Relaxed structures from a DFT study of these cases:
- bis(cyclopentadienyl)dimethylhafnium adsorbed on amorphous Al2O3 with 7.2 OH per nm²
- the reaction O-H* + HfCp2Me2 → O-Hf(C5H5)2Me* + CH4 (HfCp2Me2 = bis(cyclopentadienyl)dimethylhafnium) on amorphous Al2O3 with 7.2 OH per nm²
- the reaction O-H* + HfCp2Me2 → O-Hf(C5H5)Me2* + CpH (HfCp2Me2 = bis(cyclopentadienyl)dimethylhafnium) on amorphous Al2O3 with 7.2 OH per nm²
- the reaction HfCp2Me2 → Hf(C5H5)2Me* + Me* (HfCp2Me2 = bis(cyclopentadienyl)dimethylhafnium) on amorphous Al2O3 with 7.2 OH per nm²

They can include metastable forms and reference structures, such as a clean host or a free molecule. Learned potentials proposed many of the starting structures, and made any amorphous part.

A slab (Al36C12H30HfO61), relaxed in r2SCAN+rVV10 with the first 52 atoms held:
140
Lattice="10.3634 0 0 -0.0736 10.699 0 0 0 32.5" pbc="T T F"
H 0.559 4.656 6
H 9.607 0.713 6.198
H 5.632 10.403 6.731
O 0.467 5.129 6.828
O 9.748 10.666 6.761
H 9.216 6.821 7.071
O 5.081 10.394 7.52
H 5.85 3.325 7.611
H 1.074 0.032 7.696
O 8.667 6.339 7.703
O 9.895 2.857 7.856
O 7.309 9.059 7.923
O 7.394 1.112 8.008
O 5.21 2.731 8.013
O 2.407 3.369 8.13
Al 9.449 4.684 8.081
Al 1.776 5.05 8.104
O 2.843 6.349 8.106
Al 8.641 10.293 8.097
O 1.708 0.529 8.281
Al 1.059 2.227 8.485
Al 5.694 1.061 8.626
O 7.882 4.029 8.639
O 9.609 8.793 8.656
Al 8.473 2.212 8.85
Al 5.698 9.097 8.78
Al 8.071 7.672 8.858
O 3.776 9.044 9.201
Al 3.864 3.176 9.336
O 0.419 4.942 9.326
O 9.387 0.712 9.424
Al 3.141 7.388 9.432
O 4.031 1.361 9.509
O 6.329 7.542 9.528
Al 2.936 10.63 9.5
O 5.972 10.427 9.972
Al 6.879 4.149 10.114
O 0.801 2.328 10.245
O 5.134 4.168 10.174
Al 10.305 8.272 10.16
O 1.593 7.613 10.329
O 9.011 7.104 10.36
O 7.605 2.534 10.503
O 2.728 4.054 10.619
Al 0.226 0.58 10.739
O 4.096 6.629 10.674
Al 0.954 4.024 10.782
O 1.936 10.629 10.955
O 7.274 5.504 11.122
Al 5.875 6.843 11.183
O 9.971 9.604 11.252
Al 4.009 4.947 11.604
Al 5.876 10.124 11.643
Al 8.893 5.927 11.705
O 10.067 4.553 11.957
Al 8.007 1.816 12.092
Al 1.995 7.278 12.082
O 9.727 1.309 12.207
O 6.366 8.453 12.194
O 4.379 10.548 12.507
O 6.871 0.556 12.583
O 2.476 5.651 12.566
O 5.238 5.97 12.615
O 0.288 7.437 12.677
Al 2.544 10.394 12.684
O 4.498 3.597 12.802
Al 10.097 9.138 12.9
O 2.753 8.532 13.069
O 7.609 3.117 13.18
O 2.295 1.436 13.297
O 8.626 5.933 13.512
O 0.891 10.232 13.524
Al 0.375 1.217 13.723
Al 3.504 2.545 13.781
Al 6.014 3.337 13.811
Al 9.7 4.35 13.834
Al 7.075 8.515 13.871
Al 5.356 0.23 14.048
O 8.823 8.611 13.956
Al 2.256 5.399 14.301
Al 5.145 6.156 14.315
O 0.209 2.885 14.364
O 5.05 1.912 14.498
Al 9.961 7.052 14.463
O 0.556 5.522 14.554
H 1.601 3.334 14.803
O 2.568 3.706 14.776
O 6.5 7.151 14.801
O 6.62 9.987 14.789
O 6.033 4.726 14.931
O 3.504 6.554 14.865
Al 2.861 8.34 14.943
O 3.891 9.992 14.923
O 9.448 0.824 14.969
Al 7.654 5.639 15.098
O 1.007 8.043 15.192
O 8.641 4.165 15.355
Al 8.023 10.668 15.692
Al 9.216 2.508 15.765
O 8.859 6.766 15.947
H 3.936 10.028 15.896
H 0.907 8.238 16.133
O 7.593 1.613 16.246
H 8.561 7.614 16.342
H 4.271 4.494 16.718
O 3.059 8.559 16.705
O 8.382 9.417 16.845
H 6.943 1.896 16.908
O 10.14 2.531 17.242
H 5.062 2.175 17.349
H 3.185 7.791 17.266
H 1.723 3.893 17.36
C 3.735 4.843 17.586
H 8.947 9.634 17.589
H 9.92 3.242 17.846
C 2.402 4.514 17.928
H 6.188 3.347 18.072
C 5.48 2.539 18.296
H 3.548 0.316 18.627
H 1.278 1.753 18.647
C 4.27 5.649 18.615
H 5.28 6.028 18.666
H 6.005 1.717 18.792
C 2.117 5.131 19.175
C 3.184 0.912 19.451
C 1.99 1.665 19.459
Hf 3.821 3.351 19.599
C 3.268 5.832 19.595
H 1.177 5.084 19.704
H 3.377 6.388 20.514
C 3.821 1.077 20.702
C 1.888 2.293 20.73
H 5.851 4.8 20.919
H 4.772 0.655 20.991
H 1.078 2.924 21.063
C 5.133 4.054 21.275
C 3.016 1.92 21.498
H 5.699 3.218 21.699
H 4.588 4.517 22.105
H 3.238 2.244 22.502

A slab (Al36C12H30HfO61), relaxed in r2SCAN+rVV10 with the first 52 atoms held:
140
Lattice="10.3634 0 0 -0.0736 10.699 0 0 0 32.5" pbc="T T F"
H 0.559 4.656 6
H 9.607 0.713 6.198
H 5.632 10.403 6.731
O 0.467 5.129 6.828
O 9.748 10.666 6.761
H 9.216 6.821 7.071
O 5.081 10.394 7.52
H 5.85 3.325 7.611
H 1.074 0.032 7.696
O 8.667 6.339 7.703
O 9.895 2.857 7.856
O 7.309 9.059 7.923
O 7.394 1.112 8.008
O 5.21 2.731 8.013
O 2.407 3.369 8.13
Al 9.449 4.684 8.081
Al 1.776 5.05 8.104
O 2.843 6.349 8.106
Al 8.641 10.293 8.097
O 1.708 0.529 8.281
Al 1.059 2.227 8.485
Al 5.694 1.061 8.626
O 7.882 4.029 8.639
O 9.609 8.793 8.656
Al 8.473 2.212 8.85
Al 5.698 9.097 8.78
Al 8.071 7.672 8.858
O 3.776 9.044 9.201
Al 3.864 3.176 9.336
O 0.419 4.942 9.326
O 9.387 0.712 9.424
Al 3.141 7.388 9.432
O 4.031 1.361 9.509
O 6.329 7.542 9.528
Al 2.936 10.63 9.5
O 5.972 10.427 9.972
Al 6.879 4.149 10.114
O 0.801 2.328 10.245
O 5.134 4.168 10.174
Al 10.305 8.272 10.16
O 1.593 7.613 10.329
O 9.011 7.104 10.36
O 7.605 2.534 10.503
O 2.728 4.054 10.619
Al 0.226 0.58 10.739
O 4.096 6.629 10.674
Al 0.954 4.024 10.782
O 1.936 10.629 10.955
O 7.274 5.504 11.122
Al 5.875 6.843 11.183
O 9.971 9.604 11.252
Al 4.009 4.947 11.604
Al 5.886 10.124 11.646
Al 8.892 5.938 11.7
O 10.044 4.541 11.943
Al 8.02 1.812 12.083
Al 1.986 7.263 12.082
O 9.745 1.318 12.223
O 6.368 8.451 12.2
O 4.389 10.528 12.519
O 6.897 0.552 12.57
O 2.47 5.644 12.561
O 5.234 5.966 12.618
O 0.262 7.409 12.655
Al 2.55 10.381 12.688
O 4.526 3.559 12.756
Al 10.091 9.11 12.894
O 2.731 8.527 13.069
O 7.655 3.122 13.182
O 2.316 1.404 13.342
O 8.598 5.918 13.507
O 0.873 10.212 13.534
Al 0.402 1.191 13.721
Al 3.506 2.577 13.813
Al 6.023 3.332 13.772
Al 9.641 4.343 13.789
Al 7.062 8.514 13.884
O 8.812 8.602 13.951
Al 5.343 0.22 14.067
O 0.289 2.907 14.325
Al 2.249 5.348 14.305
Al 5.124 6.138 14.321
O 5.087 1.909 14.487
O 0.527 5.489 14.519
Al 9.949 7.024 14.46
H 1.242 3.249 14.627
O 2.608 3.723 14.755
O 6.479 7.147 14.806
O 6.644 10.013 14.8
O 6.042 4.711 14.911
O 3.485 6.546 14.866
Al 2.845 8.31 14.947
O 3.916 9.937 14.942
O 9.45 0.912 15.001
Al 7.633 5.632 15.096
O 0.975 8.024 15.17
O 8.637 4.128 15.343
Al 8.064 10.637 15.709
Al 9.192 2.521 15.864
O 8.847 6.73 15.941
H 3.947 10.024 15.912
H 0.844 8.295 16.089
H 2.731 1.283 16.233
H 8.573 7.585 16.348
O 7.691 1.56 16.458
O 2.992 8.523 16.709
O 8.464 9.343 16.787
H 6.956 1.821 17.017
H 3.781 3.626 17.004
H 0.082 3.863 17.135
H 1.87 4.792 17.07
C 3.132 1.515 17.21
O 10.279 2.912 17.203
H 0.571 0.202 17.252
H 2.931 7.737 17.256
H 9.093 9.589 17.48
C 3.672 2.751 17.622
C 1.649 4.712 18.143
C 0.291 0.516 18.265
C 3.147 0.629 18.32
H 9.579 0.724 18.285
H 0.75 5.316 18.335
H 2.743 10.303 18.299
H 2.473 5.212 18.666
Hf 1.468 2.453 18.86
H 0.412 10.374 18.943
C 3.983 2.649 18.997
C 3.677 1.329 19.417
H 4.388 3.438 19.612
H 9.237 3.923 19.982
H 3.813 0.932 20.412
C 10.065 3.39 20.425
H 9.347 1.288 20.476
C 10.125 2.006 20.676
C 0.934 3.961 20.826
H 1.2 5.003 20.758
C 1.041 1.708 21.199
C 1.757 2.927 21.309
H 1.395 0.729 21.48
H 2.761 3.043 21.687

A slab (Al36C12H30HfO61), relaxed in r2SCAN+rVV10 with the first 52 atoms held:
140
Lattice="10.3634 0 0 -0.0736 10.699 0 0 0 32.5" pbc="T T F"
H 0.559 4.656 6
H 9.607 0.713 6.198
H 5.632 10.403 6.731
O 0.467 5.129 6.828
O 9.748 10.666 6.761
H 9.216 6.821 7.071
O 5.081 10.394 7.52
H 5.85 3.325 7.611
H 1.074 0.032 7.696
O 8.667 6.339 7.703
O 9.895 2.857 7.856
O 7.309 9.059 7.923
O 7.394 1.112 8.008
O 5.21 2.731 8.013
O 2.407 3.369 8.13
Al 9.449 4.684 8.081
Al 1.776 5.05 8.104
O 2.843 6.349 8.106
Al 8.641 10.293 8.097
O 1.708 0.529 8.281
Al 1.059 2.227 8.485
Al 5.694 1.061 8.626
O 7.882 4.029 8.639
O 9.609 8.793 8.656
Al 8.473 2.212 8.85
Al 5.698 9.097 8.78
Al 8.071 7.672 8.858
O 3.776 9.044 9.201
Al 3.864 3.176 9.336
O 0.419 4.942 9.326
O 9.387 0.712 9.424
Al 3.141 7.388 9.432
O 4.031 1.361 9.509
O 6.329 7.542 9.528
Al 2.936 10.63 9.5
O 5.972 10.427 9.972
Al 6.879 4.149 10.114
O 0.801 2.328 10.245
O 5.134 4.168 10.174
Al 10.305 8.272 10.16
O 1.593 7.613 10.329
O 9.011 7.104 10.36
O 7.605 2.534 10.503
O 2.728 4.054 10.619
Al 0.226 0.58 10.739
O 4.096 6.629 10.674
Al 0.954 4.024 10.782
O 1.936 10.629 10.955
O 7.274 5.504 11.122
Al 5.875 6.843 11.183
O 9.971 9.604 11.252
Al 4.009 4.947 11.604
Al 5.887 10.123 11.644
Al 8.891 5.934 11.699
O 10.053 4.55 11.949
Al 8.016 1.816 12.086
Al 1.992 7.269 12.086
O 9.743 1.321 12.217
O 6.374 8.448 12.189
O 4.389 10.533 12.507
O 6.893 0.552 12.574
O 2.477 5.649 12.571
O 5.236 5.969 12.618
O 0.272 7.425 12.67
Al 2.552 10.391 12.688
O 4.521 3.563 12.76
Al 10.093 9.124 12.897
O 2.737 8.534 13.069
O 7.636 3.12 13.183
O 2.31 1.42 13.325
O 8.613 5.933 13.507
O 0.88 10.22 13.533
Al 0.403 1.201 13.717
Al 3.496 2.585 13.819
Al 6.014 3.331 13.782
Al 9.672 4.364 13.805
Al 7.067 8.505 13.869
O 8.817 8.62 13.965
Al 5.344 0.229 14.053
O 0.301 2.918 14.311
Al 2.268 5.355 14.318
Al 5.127 6.144 14.32
O 5.07 1.911 14.494
O 0.547 5.509 14.536
Al 9.965 7.04 14.465
H 1.231 3.249 14.639
O 2.636 3.737 14.786
O 6.49 7.145 14.802
O 6.624 9.987 14.78
O 6.041 4.716 14.917
O 3.495 6.569 14.872
Al 2.852 8.331 14.945
O 3.895 9.979 14.924
O 9.436 0.914 14.964
Al 7.639 5.635 15.087
O 0.992 8.039 15.189
O 8.645 4.144 15.334
Al 8.043 10.65 15.659
Al 9.113 2.508 15.857
O 8.855 6.741 15.943
H 3.928 10.023 15.897
H 0.869 8.295 16.112
O 7.584 1.552 16.323
H 8.572 7.59 16.343
O 3.023 8.588 16.709
O 8.47 9.403 16.792
H 4.444 4.604 16.939
H 6.892 1.789 16.965
H 1.937 3.736 17.191
H 4.994 2.112 17.276
O 10.095 2.609 17.275
H 3.106 7.828 17.287
H 10.207 3.497 17.616
H 8.921 9.64 17.603
C 3.796 4.803 17.779
C 2.466 4.336 17.915
H 6.141 3.142 18.17
C 5.4 2.339 18.27
H 3.299 0.149 18.416
H 5.875 1.446 18.686
H 1.104 1.673 18.7
C 4.134 5.512 18.952
C 1.978 4.782 19.17
H 5.09 5.959 19.174
C 3.013 0.689 19.307
C 1.853 1.479 19.458
Hf 3.751 3.084 19.624
H 0.994 4.594 19.574
C 3.01 5.501 19.812
C 3.73 0.719 20.526
H 4.677 0.238 20.718
C 1.855 1.997 20.781
H 2.96 5.949 20.793
H 5.814 4.427 21.018
H 1.095 2.628 21.217
C 5.081 3.674 21.329
C 3.01 1.516 21.441
H 5.633 2.808 21.709
H 4.54 4.1 22.182
H 3.304 1.74 22.454

A slab (Al36C12H30HfO61), relaxed in r2SCAN+rVV10 with the first 52 atoms held:
140
Lattice="10.3634 0 0 -0.0736 10.699 0 0 0 32.5" pbc="T T F"
H 0.559 4.656 6
H 9.607 0.713 6.198
H 5.632 10.403 6.731
O 0.467 5.129 6.828
O 9.748 10.666 6.761
H 9.216 6.821 7.071
O 5.081 10.394 7.52
H 5.85 3.325 7.611
H 1.074 0.032 7.696
O 8.667 6.339 7.703
O 9.895 2.857 7.856
O 7.309 9.059 7.923
O 7.394 1.112 8.008
O 5.21 2.731 8.013
O 2.407 3.369 8.13
Al 9.449 4.684 8.081
Al 1.776 5.05 8.104
O 2.843 6.349 8.106
Al 8.641 10.293 8.097
O 1.708 0.529 8.281
Al 1.059 2.227 8.485
Al 5.694 1.061 8.626
O 7.882 4.029 8.639
O 9.609 8.793 8.656
Al 8.473 2.212 8.85
Al 5.698 9.097 8.78
Al 8.071 7.672 8.858
O 3.776 9.044 9.201
Al 3.864 3.176 9.336
O 0.419 4.942 9.326
O 9.387 0.712 9.424
Al 3.141 7.388 9.432
O 4.031 1.361 9.509
O 6.329 7.542 9.528
Al 2.936 10.63 9.5
O 5.972 10.427 9.972
Al 6.879 4.149 10.114
O 0.801 2.328 10.245
O 5.134 4.168 10.174
Al 10.305 8.272 10.16
O 1.593 7.613 10.329
O 9.011 7.104 10.36
O 7.605 2.534 10.503
O 2.728 4.054 10.619
Al 0.226 0.58 10.739
O 4.096 6.629 10.674
Al 0.954 4.024 10.782
O 1.936 10.629 10.955
O 7.274 5.504 11.122
Al 5.875 6.843 11.183
O 9.971 9.604 11.252
Al 4.009 4.947 11.604
Al 5.883 10.11 11.633
Al 8.893 5.932 11.704
O 10.061 4.549 11.958
Al 8.015 1.818 12.092
Al 1.989 7.267 12.081
O 9.743 1.325 12.226
O 6.381 8.449 12.195
O 4.386 10.537 12.48
O 6.872 0.554 12.574
O 2.485 5.655 12.578
O 5.235 5.977 12.622
O 0.272 7.424 12.665
Al 2.552 10.409 12.675
O 4.513 3.571 12.767
Al 10.103 9.127 12.897
O 2.727 8.545 13.051
O 7.617 3.12 13.176
O 2.317 1.43 13.318
O 8.621 5.931 13.514
O 0.879 10.233 13.534
Al 0.401 1.211 13.747
Al 3.494 2.591 13.834
Al 6.005 3.342 13.783
Al 9.693 4.364 13.821
Al 7.078 8.51 13.877
Al 5.395 0.243 13.996
O 8.83 8.62 13.97
O 0.327 2.926 14.348
Al 2.28 5.362 14.324
Al 5.134 6.152 14.326
O 5.072 1.902 14.487
O 0.56 5.523 14.546
Al 9.966 7.046 14.464
H 1.258 3.253 14.674
O 2.658 3.754 14.813
O 6.495 7.153 14.811
O 6.653 10.003 14.776
O 6.044 4.724 14.916
O 3.499 6.595 14.885
Al 2.847 8.355 14.908
O 3.997 9.882 14.879
O 9.384 0.96 14.955
Al 7.644 5.632 15.094
O 0.996 8.06 15.178
O 8.647 4.137 15.33
Al 8.051 10.657 15.679
H 4.006 10.065 15.832
H 2.49 0.47 15.922
Al 9.103 2.525 15.921
O 8.862 6.74 15.944
H 0.815 8.423 16.055
H 8.573 7.586 16.348
O 7.579 1.536 16.409
H 0.918 10.46 16.488
O 3.011 8.497 16.738
C 1.913 0.253 16.825
H 4.406 1.382 16.84
O 8.49 9.391 16.784
H 6.968 1.67 17.139
H 3.369 7.679 17.099
H 1.591 1.224 17.213
O 9.969 2.606 17.401
H 5.832 9.882 17.394
H 0.119 3.387 17.601
H 8.742 9.602 17.685
C 4.561 0.928 17.807
C 5.289 10.498 18.099
H 0.068 8.329 18.28
H 4.895 7.644 18.546
H 0.02 0.342 18.572
Hf 2.882 9.803 18.601
H 3.33 6.863 18.809
C 3.972 1.369 19.015
C 0.546 8.924 19.046
H 3.297 2.205 19.114
C 3.937 7.742 19.078
C 0.468 10.335 19.201
C 5.22 10.265 19.496
H 5.721 9.473 20.027
C 4.449 0.539 20.059
H 4.164 7.619 20.143
C 1.358 8.416 20.081
H 1.607 7.381 20.241
C 1.253 10.689 20.312
H 1.473 0.993 20.681
C 1.821 9.504 20.85
H 4.2 0.631 21.104
H 2.473 9.436 21.707

A slab (Al36C12H30HfO61), relaxed in r2SCAN+rVV10 with the first 52 atoms held:
140
Lattice="10.3634 0 0 -0.0736 10.699 0 0 0 32.5" pbc="T T F"
H 0.559 4.656 6
H 9.607 0.713 6.198
H 5.632 10.403 6.731
O 0.467 5.129 6.828
O 9.748 10.666 6.761
H 9.216 6.821 7.071
O 5.081 10.394 7.52
H 5.85 3.325 7.611
H 1.074 0.032 7.696
O 8.667 6.339 7.703
O 9.895 2.857 7.856
O 7.309 9.059 7.923
O 7.394 1.112 8.008
O 5.21 2.731 8.013
O 2.407 3.369 8.13
Al 9.449 4.684 8.081
Al 1.776 5.05 8.104
O 2.843 6.349 8.106
Al 8.641 10.293 8.097
O 1.708 0.529 8.281
Al 1.059 2.227 8.485
Al 5.694 1.061 8.626
O 7.882 4.029 8.639
O 9.609 8.793 8.656
Al 8.473 2.212 8.85
Al 5.698 9.097 8.78
Al 8.071 7.672 8.858
O 3.776 9.044 9.201
Al 3.864 3.176 9.336
O 0.419 4.942 9.326
O 9.387 0.712 9.424
Al 3.141 7.388 9.432
O 4.031 1.361 9.509
O 6.329 7.542 9.528
Al 2.936 10.63 9.5
O 5.972 10.427 9.972
Al 6.879 4.149 10.114
O 0.801 2.328 10.245
O 5.134 4.168 10.174
Al 10.305 8.272 10.16
O 1.593 7.613 10.329
O 9.011 7.104 10.36
O 7.605 2.534 10.503
O 2.728 4.054 10.619
Al 0.226 0.58 10.739
O 4.096 6.629 10.674
Al 0.954 4.024 10.782
O 1.936 10.629 10.955
O 7.274 5.504 11.122
Al 5.875 6.843 11.183
O 9.971 9.604 11.252
Al 4.009 4.947 11.604
Al 5.888 10.118 11.641
Al 8.892 5.936 11.699
O 10.052 4.549 11.948
Al 8.015 1.815 12.087
Al 1.988 7.267 12.084
O 9.743 1.323 12.213
O 6.376 8.448 12.194
O 4.39 10.529 12.501
O 6.89 0.55 12.575
O 2.476 5.648 12.569
O 5.234 5.974 12.621
O 0.265 7.418 12.659
Al 2.554 10.393 12.687
O 4.512 3.572 12.772
Al 10.095 9.12 12.897
O 2.732 8.532 13.067
O 7.637 3.123 13.18
O 2.317 1.418 13.341
O 8.61 5.928 13.51
O 0.878 10.223 13.532
Al 0.399 1.202 13.713
Al 3.5 2.586 13.84
Al 6.014 3.334 13.781
Al 9.668 4.36 13.802
Al 7.066 8.506 13.876
Al 5.358 0.23 14.04
O 8.818 8.614 13.964
O 0.303 2.919 14.309
Al 2.266 5.349 14.31
Al 5.127 6.141 14.325
O 5.082 1.907 14.482
O 0.546 5.51 14.532
Al 9.956 7.035 14.458
H 1.232 3.248 14.648
O 2.631 3.738 14.808
O 6.487 7.145 14.808
O 6.633 9.993 14.789
O 9.42 0.92 14.946
O 6.045 4.715 14.916
O 3.489 6.564 14.882
Al 2.848 8.331 14.94
O 3.914 9.948 14.912
Al 7.639 5.629 15.094
O 0.976 8.045 15.172
O 8.653 4.138 15.339
Al 8.048 10.656 15.671
Al 9.148 2.513 15.863
O 8.854 6.735 15.942
H 3.963 10.074 15.874
H 0.794 8.407 16.048
O 7.619 1.559 16.373
H 8.576 7.581 16.352
O 2.991 8.579 16.712
O 8.515 9.409 16.79
H 2.802 1.046 16.856
H 6.917 1.771 17.003
O 10.192 2.536 17.233
H 3.642 3.538 17.273
H 2.906 7.8 17.264
C 3.687 1.326 17.411
H 0.226 3.366 17.496
C 4.125 2.647 17.643
H 8.902 9.647 17.634
C 4.593 0.438 18.058
H 4.442 10.059 18.068
C 5.282 2.589 18.449
H 1.936 9.841 18.489
C 5.574 1.224 18.705
H 0.404 1.262 18.899
H 5.82 3.435 18.851
H 6.377 0.854 19.326
H 1.707 3.9 19.27
C 1.791 10.362 19.426
C 1.016 0.771 19.646
Hf 3.352 1.641 19.849
H 3.296 4.476 19.771
C 2.527 3.724 19.977
C 2.491 10.098 20.628
H 3.233 9.327 20.777
C 1.172 1.174 20.997
H 2.127 3.926 20.976
H 5.569 2.506 21.391
H 0.661 1.997 21.471
C 2.124 0.327 21.603
C 4.752 1.804 21.587
H 5.209 0.856 21.891
H 4.201 2.177 22.458
H 2.472 0.384 22.622

A slab (Al36C12H30HfO61), relaxed in r2SCAN+rVV10 with the first 52 atoms held:
140
Lattice="10.3634 0 0 -0.0736 10.699 0 0 0 32.5" pbc="T T F"
H 0.559 4.656 6
H 9.607 0.713 6.198
H 5.632 10.403 6.731
O 0.467 5.129 6.828
O 9.748 10.666 6.761
H 9.216 6.821 7.071
O 5.081 10.394 7.52
H 5.85 3.325 7.611
H 1.074 0.032 7.696
O 8.667 6.339 7.703
O 9.895 2.857 7.856
O 7.309 9.059 7.923
O 7.394 1.112 8.008
O 5.21 2.731 8.013
O 2.407 3.369 8.13
Al 9.449 4.684 8.081
Al 1.776 5.05 8.104
O 2.843 6.349 8.106
Al 8.641 10.293 8.097
O 1.708 0.529 8.281
Al 1.059 2.227 8.485
Al 5.694 1.061 8.626
O 7.882 4.029 8.639
O 9.609 8.793 8.656
Al 8.473 2.212 8.85
Al 5.698 9.097 8.78
Al 8.071 7.672 8.858
O 3.776 9.044 9.201
Al 3.864 3.176 9.336
O 0.419 4.942 9.326
O 9.387 0.712 9.424
Al 3.141 7.388 9.432
O 4.031 1.361 9.509
O 6.329 7.542 9.528
Al 2.936 10.63 9.5
O 5.972 10.427 9.972
Al 6.879 4.149 10.114
O 0.801 2.328 10.245
O 5.134 4.168 10.174
Al 10.305 8.272 10.16
O 1.593 7.613 10.329
O 9.011 7.104 10.36
O 7.605 2.534 10.503
O 2.728 4.054 10.619
Al 0.226 0.58 10.739
O 4.096 6.629 10.674
Al 0.954 4.024 10.782
O 1.936 10.629 10.955
O 7.274 5.504 11.122
Al 5.875 6.843 11.183
O 9.971 9.604 11.252
Al 4.009 4.947 11.604
Al 5.877 10.123 11.643
Al 8.893 5.927 11.705
O 10.068 4.554 11.957
Al 8.007 1.816 12.092
Al 1.995 7.279 12.082
O 9.726 1.309 12.208
O 6.366 8.453 12.193
O 4.38 10.547 12.507
O 6.872 0.556 12.583
O 2.478 5.651 12.567
O 5.238 5.971 12.615
O 0.289 7.438 12.678
Al 2.545 10.394 12.685
O 4.498 3.598 12.803
Al 10.098 9.138 12.9
O 2.754 8.532 13.07
O 7.607 3.118 13.179
O 2.296 1.436 13.297
O 8.627 5.935 13.511
O 0.892 10.232 13.524
Al 0.376 1.218 13.723
Al 3.504 2.546 13.782
Al 6.014 3.337 13.812
Al 9.701 4.351 13.833
Al 7.075 8.515 13.87
Al 5.357 0.23 14.048
O 8.824 8.612 13.957
Al 2.257 5.399 14.302
Al 5.145 6.156 14.315
O 0.211 2.886 14.362
O 5.05 1.912 14.498
Al 9.963 7.054 14.463
O 0.557 5.523 14.555
H 1.599 3.334 14.799
O 2.568 3.707 14.777
O 6.5 7.151 14.801
O 6.62 9.986 14.788
O 6.032 4.726 14.932
O 3.504 6.554 14.869
Al 2.862 8.341 14.943
O 3.893 9.992 14.922
O 9.453 0.825 14.974
Al 7.654 5.64 15.097
O 1.007 8.044 15.193
O 8.641 4.166 15.352
Al 8.024 10.667 15.69
Al 9.212 2.508 15.764
O 8.859 6.767 15.947
H 3.938 10.028 15.895
H 0.906 8.247 16.132
O 7.589 1.612 16.238
H 8.561 7.614 16.343
O 3.059 8.564 16.704
H 4.292 4.548 16.78
O 8.382 9.417 16.844
H 6.937 1.893 16.898
O 10.12 2.544 17.249
H 5.036 2.176 17.307
H 1.754 3.821 17.323
H 3.171 7.799 17.272
C 3.719 4.838 17.646
H 8.944 9.635 17.59
H 9.961 3.321 17.788
C 2.391 4.445 17.934
H 6.16 3.317 18.08
C 5.451 2.502 18.269
H 3.428 0.285 18.504
H 1.187 1.746 18.712
H 5.973 1.662 18.737
C 4.192 5.619 18.723
H 5.184 6.034 18.822
C 2.043 5.001 19.193
C 3.118 0.848 19.372
C 1.936 1.611 19.483
Hf 3.797 3.268 19.604
H 1.092 4.893 19.692
C 3.155 5.723 19.679
C 3.824 0.946 20.594
H 3.214 6.244 20.622
H 4.783 0.498 20.81
C 1.913 2.18 20.784
H 5.825 4.712 20.943
H 1.131 2.804 21.19
C 5.123 3.943 21.283
C 3.075 1.757 21.471
H 5.708 3.102 21.671
H 4.582 4.368 22.136
H 3.355 2.03 22.476
